Relaxed structures from a DFT study of interstitial H in amorphous In-Zn oxide (In:Zn = 1:3)

They can include metastable forms and reference structures, such as a clean host or a free molecule. Learned potentials proposed many of the starting structures, and made any amorphous part.

A periodic cell (HIn18O81Zn54, charge -1), relaxed in HSE06:
154
Lattice="12.4634 0 0 0 12.4634 0 0 0 12.4634" pbc="T T T"
Zn 7.526 10.874 0.002
Zn 6.097 7.614 0.075
O 10.569 6.917 0.157
O 3.254 3.69 0.412
Zn 4.312 2.112 0.82
Zn 11.131 5.039 0.832
Zn 7.245 4.767 0.878
In 10.52 8.98 0.92
Zn 4.042 5.357 0.99
O 0.671 1.961 1.096
Zn 3.022 8.163 1.118
O 6.223 11.78 1.081
Zn 9.079 2.762 1.175
Zn 10.004 12.071 1.214
Zn 1.539 3.877 1.296
O 0.135 8.445 1.336
O 8.942 10.344 1.323
Zn 0.748 10.397 1.319
In 4.312 11.017 1.346
O 4.952 8.609 1.359
O 3.288 0.564 1.592
O 5.816 2.571 1.834
O 2.643 6.433 1.805
Zn 6.747 0.923 1.948
O 2.523 9.926 1.915
O 8.793 1.021 1.964
O 8.802 4.484 2.016
O 5.753 5.559 1.978
O 11.565 11.151 2.012
O 7.918 7.573 2.453
O 11.44 5.695 2.674
In 9.383 6.218 2.933
In 5.912 7.526 2.874
O 10.306 8.357 2.927
Zn 0.325 1.659 3.002
Zn 5.482 3.966 3.079
O 1.296 3.386 3.256
In 12.255 7.722 3.361
In 8.555 9.453 3.37
Zn 3.066 0.551 3.591
O 4.092 11.33 3.597
Zn 2.96 6.446 3.691
O 6.481 9.525 3.696
O 11.044 1.102 3.903
O 6.754 0.627 3.979
Zn 0.164 4.767 3.972
In 11.61 11.444 4.041
In 8.862 0.748 4.057
O 3.872 4.754 4.058
In 2.6 9.948 4.063
O 1.17 0.255 4.179
O 0.485 9.642 4.201
Zn 5.928 11.358 4.181
O 1.168 6.455 4.393
O 3.605 8.184 4.548
O 9.316 11.203 4.476
Zn 2.69 3.364 4.729
O 6.249 3.684 4.856
O 8.817 5.549 4.897
O 6.029 6.926 4.888
O 3.698 1.64 5.143
Zn 5.74 1.813 5.156
O 11.31 7.17 5.248
Zn 5.539 8.88 5.336
Zn 5.152 5.263 5.407
Zn 10.882 2.2 5.536
Zn 8.033 3.866 5.487
O 11.588 3.997 5.464
O 8.941 2.13 5.631
O 8.713 8.769 5.625
Zn 7.794 7.028 5.663
Zn 10.511 5.486 5.832
O 6.212 10.825 6.021
Zn 0.762 0.532 6.078
O 11.847 11.502 6.143
Zn 0.654 6.919 6.201
Zn 0.501 9.935 6.233
O 2.432 10.134 6.28
O 1.871 3.942 6.358
Zn 3.088 8.258 6.564
In 8.209 10.615 6.589
In 10.399 8.212 6.831
O 5.84 1.674 7.103
O 11.918 1.679 7.143
Zn 0.162 3.516 7.115
O 4.881 8.604 7.155
O 4.719 5.216 7.304
O 12.418 8.475 7.282
In 3.768 1.191 7.364
O 7.786 3.81 7.533
O 10.308 6.252 7.615
O 7.499 6.802 7.556
O 2.112 6.892 7.554
O 1.793 0.456 7.717
Zn 8.389 1.877 7.684
Zn 5.313 10.495 7.71
Zn 10.706 11.91 7.666
O 8.742 12.398 7.653
Zn 5.495 6.895 7.819
O 9.958 9.944 7.928
In 2.646 4.838 8.016
In 5.739 3.512 8.067
Zn 2.416 11.048 8.103
Zn 8.627 5.399 8.313
O 3.671 2.919 8.519
O 7.121 10.098 8.477
O 4.178 11.861 8.481
O 0.29 4.398 8.809
Zn 0.979 8.173 8.925
Zn 7.48 8.211 8.895
Zn 0.35 1.168 8.973
Zn 11.376 5.733 9.204
Zn 7.49 11.855 9.285
O 1.615 9.911 9.356
O 11.391 12.266 9.458
O 8.829 2.066 9.684
O 5.875 7.251 9.67
O 9.593 5.223 10.005
In 9.899 9.866 10.003
O 5.785 3.779 10.144
O 2.723 4.914 10.126
O 12.416 7.077 10.08
O 6.317 0.548 10.181
In 4.933 9.19 10.239
O 8.781 8.215 10.286
Zn 9.737 0.581 10.447
Zn 4.575 12.345 10.496
Zn 3.819 3.256 10.558
Zn 0.93 4.08 10.643
O 0.761 2.021 10.718
Zn 6.062 5.6 10.717
Zn 6.932 2.192 10.794
O 8.683 11.371 10.805
Zn 9.266 3.576 10.893
Zn 3.048 6.58 10.956
H 7.542 8.867 11.123
Zn 2.281 10.054 11.128
Zn 11.952 11.536 11.233
Zn 9.146 6.627 11.327
O 3.748 1.465 11.37
O 11.242 9.732 11.537
O 6.76 9.25 11.607
O 2.175 8.098 11.739
O 3.981 10.875 11.694
O 4.659 6.367 11.899
O 7.392 6.217 12.04
O 10.762 0.426 12.1
In 0.249 7.174 12.099
O 1.185 11.44 12.108
Zn 11.797 2.057 12.152
O 7.768 3.18 12.177
In 1.989 0.888 12.334
O 10.527 3.428 12.43
O 0.518 5.02 12.38

A periodic cell (In18O81Zn54), relaxed in r2SCAN:
153
Lattice="12.4634 0 0 0 12.4634 0 0 0 12.4634" pbc="T T T"
O 10.553 6.956 0.096
Zn 7.6 11.059 0.061
O 10.487 3.43 0.204
O 3.31 3.683 0.368
Zn 6.748 7.814 0.511
Zn 4.291 2.017 0.842
Zn 7.154 4.859 0.867
Zn 11.082 5.126 0.874
In 10.507 9.006 0.92
Zn 4.073 5.375 0.952
O 0.711 1.951 1.127
Zn 3.198 8.108 1.068
O 6.216 11.85 1.078
Zn 1.575 3.876 1.283
Zn 0.791 10.345 1.287
Zn 10.101 12.188 1.283
Zn 8.991 2.817 1.359
O 0.063 8.443 1.39
O 5.069 8.768 1.381
O 8.994 10.493 1.378
In 4.386 10.941 1.386
O 3.26 0.418 1.548
O 2.581 6.405 1.724
O 2.559 9.878 1.866
O 8.761 1.026 2.026
O 5.696 2.534 1.955
O 11.619 11.127 2.003
Zn 6.704 0.94 2.061
O 5.686 5.642 2.05
O 8.573 4.516 2.152
O 7.644 7.661 2.322
O 11.278 5.759 2.736
O 10.092 8.331 2.943
Zn 0.334 1.652 3.014
In 9.161 6.283 2.965
Zn 5.45 4.028 3.107
In 5.607 7.626 3.136
O 1.272 3.42 3.245
In 8.403 9.578 3.179
Zn 3.044 0.467 3.533
In 12.075 7.755 3.466
Zn 2.769 6.33 3.628
O 4.115 11.259 3.641
O 11.034 1.072 3.901
Zn 0.074 4.77 3.886
O 6.493 9.545 3.932
In 2.61 9.843 4.029
O 6.74 0.576 4.064
In 8.852 0.72 4.118
O 3.808 4.77 4.141
In 11.682 11.425 4.051
O 1.139 0.23 4.189
O 0.464 9.602 4.223
O 3.635 8.018 4.333
O 1.016 6.45 4.442
O 9.286 11.11 4.547
Zn 5.834 11.363 4.465
Zn 2.669 3.303 4.694
O 6.237 3.719 4.863
O 3.676 1.591 4.979
O 8.852 5.515 4.951
Zn 5.67 1.851 5.122
O 6.097 6.893 5.06
Zn 10.907 2.244 5.503
Zn 8.011 3.819 5.518
O 11.675 4.032 5.495
Zn 5.11 5.25 5.498
O 11.168 7.407 5.454
O 8.984 2.136 5.647
Zn 10.597 5.573 5.813
Zn 6.231 8.849 5.762
Zn 7.798 6.707 5.996
Zn 0.698 0.505 6.091
O 2.405 9.98 6.208
O 11.825 11.438 6.181
Zn 0.541 7.021 6.264
Zn 0.439 9.826 6.277
O 6.431 10.903 6.259
Zn 3.23 8.149 6.402
O 2.094 3.334 6.549
O 8.301 8.602 6.48
In 8.482 10.751 6.57
O 5.581 1.768 7.043
Zn 0.221 3.428 7.093
O 11.848 1.64 7.152
O 4.929 8.641 7.195
In 3.526 1.417 7.298
O 4.641 5.169 7.389
O 2.143 6.808 7.401
In 10.3 8.15 7.439
O 12.381 8.499 7.531
O 7.784 3.708 7.576
O 1.721 0.377 7.737
O 10.319 6.041 7.673
O 8.758 0.041 7.758
Zn 8.578 1.956 7.788
O 7.251 6.413 7.823
Zn 5.294 10.566 7.783
Zn 10.818 11.931 7.808
Zn 5.277 6.867 7.98
Zn 2.451 10.986 7.99
In 2.608 4.749 8.072
O 9.906 10.144 8.108
In 5.726 3.47 8.214
O 4.13 11.909 8.448
Zn 8.661 5.216 8.472
Zn 7.43 8.186 8.652
O 3.655 2.904 8.789
O 0.438 4.36 8.757
Zn 0.399 1.245 9.025
Zn 1.171 8.025 8.958
O 6.808 10.138 9.049
Zn 11.472 5.643 9.238
O 2.186 9.6 9.236
Zn 7.443 12.111 9.251
O 9.156 7.919 9.549
O 11.492 12.391 9.538
O 5.718 7.542 9.742
O 8.897 2.154 9.794
O 6.215 0.87 9.975
O 9.744 5.117 10.094
O 0.131 6.934 10.12
O 2.737 5.02 10.197
In 9.302 9.845 10.222
Zn 4.524 0.038 10.303
O 5.79 3.991 10.261
Zn 9.846 0.686 10.508
Zn 3.836 3.346 10.745
Zn 0.992 4.14 10.685
In 5.612 9.364 10.693
O 0.768 2.106 10.77
Zn 6.011 5.847 10.818
Zn 6.907 2.324 10.881
O 8.563 11.664 10.858
Zn 3.118 6.671 10.978
Zn 9.284 3.586 11.091
Zn 9.222 6.703 11.141
Zn 2.396 10.01 11.068
Zn 11.888 11.439 11.217
O 3.732 1.407 11.427
O 10.959 9.769 11.49
O 4.25 10.716 11.467
O 2.198 8.157 11.786
O 7.386 9.252 11.766
O 7.518 6.279 11.999
O 4.683 6.599 12.029
O 1.221 11.324 11.992
O 10.871 0.446 12.156
Zn 11.803 2.147 12.208
In 0.318 7.143 12.17
In 1.927 0.832 12.309
O 7.72 3.223 12.303
O 0.48 4.983 12.446
